Relaxed structures: Cmcm ScSi(010) on Fm-3m Ir2P(110)

3 cells of ScSi(010) on 2 of Ir2P(110), with [100] along [1-10]; the film is strained by +0.7% and −1.9% in the plane and +0.5% along its normal. The learned potential PET-MAD placed the film on the substrate, for up to three pairs of terminations. DFT then relaxed up to 6 Å on each side of the interface, with the rest of the substrate held and the rest of the film rigid, and the same atoms of each slab alone.

The interface (24 Ir, 12 P, 18 Sc and 18 Si atoms), relaxed in r2SCAN+rVV10:
72
Lattice="3.911 0 0 0 11.0619 0 0 0 38.4" pbc="T T F"
Ir 0.003 1.362 7.143
P 1.959 2.77 7.127
Ir 0.004 4.173 7.144
Ir 0.003 6.893 7.143
P 1.959 8.301 7.127
Ir 0.004 9.704 7.144
P 0.004 0.003 9.029
P 0.004 5.533 9.029
Ir 1.959 1.385 9.063
Ir 1.958 4.148 9.065
Ir 1.959 6.916 9.063
Ir 1.958 9.679 9.065
Ir 0.002 1.382 10.998
P 1.958 2.767 11.014
Ir 0.002 4.149 10.998
Ir 0.002 6.913 10.998
P 1.958 8.298 11.014
Ir 0.002 9.68 10.998
P 0.002 0 12.937
Ir 1.957 1.387 12.951
Ir 1.957 4.154 12.991
P 0.002 5.531 12.965
Ir 1.957 6.909 12.99
Ir 1.957 9.676 12.951
Ir 0.001 1.403 14.884
Ir 0.001 9.656 14.883
P 1.957 2.772 14.975
Ir 0.001 4.114 14.966
Ir 0.001 6.946 14.966
P 1.957 8.287 14.973
P 0.001 5.53 16.697
P 0.001 11.059 16.683
Ir 1.956 1.327 16.941
Ir 1.956 9.728 16.941
Ir 1.956 4.102 17.194
Ir 1.957 6.952 17.193
Sc 0 2.102 18.66
Sc 0 8.952 18.66
Sc 0 5.526 19.112
Si 1.956 11.057 19.181
Si 1.956 3.754 19.539
Si 1.956 7.299 19.539
Si 1.955 1.814 20.948
Si 1.955 9.238 20.948
Si 1.955 5.526 21.125
Sc 0 11.057 21.409
Sc 0 3.636 21.631
Sc 0 7.416 21.631
Sc 1.955 1.838 23.757
Sc 1.955 5.526 23.757
Sc 1.955 9.213 23.757
Si 0 3.683 24.352
Si 0 7.37 24.352
Si 0 11.057 24.352
Si 3.91 1.839 25.944
Si 3.91 5.527 25.944
Si 3.91 9.214 25.944
Sc 1.955 3.682 26.539
Sc 1.955 7.369 26.539
Sc 1.955 11.057 26.539
Sc 0.001 1.839 28.685
Sc 0.001 5.526 28.685
Sc 0.001 9.213 28.685
Si 1.955 3.684 29.296
Si 1.955 7.371 29.296
Si 1.955 11.059 29.296
Si 1.956 1.842 30.878
Si 1.956 5.529 30.878
Si 1.956 9.217 30.878
Sc 0.001 3.686 31.357
Sc 0.001 7.373 31.357
Sc 0.001 11.061 31.357

The strained slab of Cmcm ScSi(010) alone (18 Sc and 18 Si atoms), relaxed in r2SCAN+rVV10:
36
Lattice="3.911 0 0 0 11.0619 0 0 0 25.6" pbc="T T F"
Sc 3.906 1.836 6.579
Sc 3.906 5.523 6.579
Sc 3.906 9.21 6.579
Si 1.95 3.679 7.003
Si 1.95 7.367 7.003
Si 1.95 11.054 7.003
Si 1.95 1.836 8.643
Si 1.95 5.523 8.643
Si 1.95 9.21 8.643
Sc 3.906 3.679 9.22
Sc 3.906 7.367 9.22
Sc 3.906 11.054 9.22
Sc 1.95 1.835 11.409
Sc 1.95 5.522 11.409
Sc 1.95 9.209 11.409
Si 3.905 3.679 12.004
Si 3.905 7.366 12.004
Si 3.905 11.054 12.004
Si 3.905 1.835 13.596
Si 3.905 5.523 13.596
Si 3.905 9.21 13.596
Sc 1.95 3.678 14.191
Sc 1.95 7.365 14.191
Sc 1.95 11.053 14.191
Sc 3.906 1.835 16.337
Sc 3.906 5.522 16.337
Sc 3.906 9.209 16.337
Si 1.95 3.68 16.948
Si 1.95 7.367 16.948
Si 1.95 11.055 16.948
Si 1.951 1.838 18.53
Si 1.951 5.526 18.53
Si 1.951 9.213 18.53
Sc 3.906 3.682 19.009
Sc 3.906 7.37 19.009
Sc 3.906 11.057 19.009
